Relaxed point defects in NbGa3 (I4/mmm)

Each is one defect in a periodic cell, named by the atoms that it adds and removes. Nearby atoms may have rearranged, and its site needn't be the most stable one. Unless it was free, the lattice is the bulk crystal's, which may come from another functional.

V in place of one Nb atom (Ga48Nb15V), relaxed in r2SCAN:
64
Lattice="7.582 7.582 0 0 -7.582 8.7212 15.164 -15.164 17.4425" pbc="T T T"
V 0 0 0
Ga 1.859 1.859 0
Nb 3.791 3.791 0
Ga 5.723 5.723 0
Ga 1.881 0 2.159
Ga 3.789 1.895 2.177
Ga 5.687 3.793 2.177
Ga 7.582 5.701 2.159
Ga 0 -3.791 4.361
Ga 3.791 -3.791 4.361
Nb 1.893 -1.893 4.35
Nb 5.689 -1.893 4.371
Ga 3.791 0 4.361
Ga 7.582 0 4.363
Nb 9.475 1.893 4.371
Ga 3.789 -5.687 6.545
Ga 5.687 -3.789 6.545
Ga 7.582 -1.881 6.562
Ga 9.463 0 6.562
Nb 3.792 -7.582 8.721
Nb 7.582 -7.582 8.721
Ga 5.685 -5.685 8.721
Ga 9.479 -5.685 8.721
Nb 7.582 -3.792 8.721
Nb 11.373 -3.791 8.721
Ga 9.441 -1.859 8.721
Ga 13.267 -1.897 8.721
Ga 7.582 -9.479 10.905
Ga 5.685 -7.582 10.905
Ga 9.479 -7.582 10.905
Ga 7.582 -5.685 10.905
Ga 11.375 -5.687 10.898
Ga 9.477 -3.789 10.898
Ga 13.269 -3.793 10.898
Ga 11.371 -1.895 10.898
Ga 7.582 -11.373 13.082
Ga 11.373 -11.373 13.082
Nb 9.475 -9.475 13.092
Ga 11.373 -7.582 13.082
Nb 13.271 -5.689 13.071
Ga 11.375 -13.269 15.266
Ga 9.477 -11.371 15.266
Ga 13.269 -11.375 15.266
Ga 11.371 -9.477 15.266
Ga 15.164 -9.479 15.259
Ga 13.267 -7.582 15.259
Ga 17.061 -7.582 15.259
Ga 15.164 -5.685 15.259
Nb 11.372 -15.164 17.442
Ga 13.305 -13.305 17.442
Nb 15.164 -11.372 17.442
Ga 17.061 -9.479 17.442
Ga 13.283 -15.164 19.602
Ga 15.164 -13.283 19.602
Ga 17.059 -11.375 19.619
Ga 18.957 -9.477 19.619
Nb 13.271 -17.057 21.793
Ga 15.164 -15.164 21.801
Nb 17.057 -13.271 21.793
Nb 20.853 -13.271 21.814
Ga 15.164 -20.865 24.005
Ga 17.059 -18.957 23.987
Ga 18.957 -17.059 23.987
Ga 20.865 -15.164 24.005

V in place of one Ga atom (Ga47Nb16V, net moment 2.2 μB), relaxed in r2SCAN:
64
Lattice="7.582 7.582 0 0 -7.582 8.7212 15.164 -15.164 17.4425" pbc="T T T"
Ga 3.815 1.895 2.165
Ga 5.689 3.788 2.18
Ga 7.582 5.662 2.196
Ga 3.788 -0.009 4.35
Nb 5.692 -1.885 4.374
Ga 7.582 0.012 4.391
Ga 3.799 -5.686 6.546
Ga 5.707 -3.777 6.532
Ga 3.791 -1.895 6.541
Ga 7.582 -1.887 6.536
Ga 1.909 -3.811 6.55
Ga 9.491 0.02 6.55
Ga 5.699 -5.686 8.69
Nb 3.802 -3.797 8.708
Nb 7.582 -3.783 8.722
Ga 9.487 -1.893 8.732
Ga 13.259 -1.898 8.732
Nb 7.582 -0.013 8.726
Nb 11.384 0.006 8.708
Ga 3.791 -9.477 10.902
Ga 7.582 -9.453 10.917
Ga 5.689 -7.579 10.902
Ga 9.475 -7.579 10.902
Ga 7.582 -5.686 10.902
Ga 11.349 -5.686 10.886
Ga 9.475 -3.793 10.902
Ga 13.27 -3.792 10.902
Ga 15.164 -3.816 12.927
Ga 3.794 -11.364 13.071
Nb 9.472 -9.467 13.095
Nb 13.274 -9.488 13.095
Ga 11.376 -7.591 13.071
Nb 9.485 -5.686 13.081
Nb 13.256 -5.686 13.077
Ga 15.164 -5.686 15.24
Ga 11.365 -13.268 15.268
Ga 9.457 -11.359 15.253
Ga 13.255 -11.393 15.271
Ga 11.373 -9.477 15.262
Ga 15.164 -9.486 15.257
Ga 13.289 -7.596 15.253
Ga 17.039 -7.596 15.253
Ga 9.465 -13.268 17.412
Nb 11.362 -11.379 17.429
Nb 15.164 -11.36 17.447
Nb 15.164 -7.59 17.444
Nb 18.944 -7.576 17.429
Ga 17.069 -9.48 17.453
Ga 20.841 -9.475 17.453
Ga 13.293 -13.268 17.598
Ga 17.035 -13.268 17.598
Ga 11.373 -17.059 19.623
Ga 13.27 -15.163 19.623
Ga 17.058 -15.163 19.623
V 15.164 -13.268 19.623
Ga 17.058 -11.374 19.623
Ga 15.164 -15.139 21.648
Ga 15.164 -18.967 21.834
Ga 11.37 -18.946 21.792
Nb 17.054 -17.07 21.816
Nb 17.072 -13.268 21.798
Nb 20.843 -13.268 21.802
Ga 15.164 -20.85 24.005
Ga 20.837 -15.144 23.993
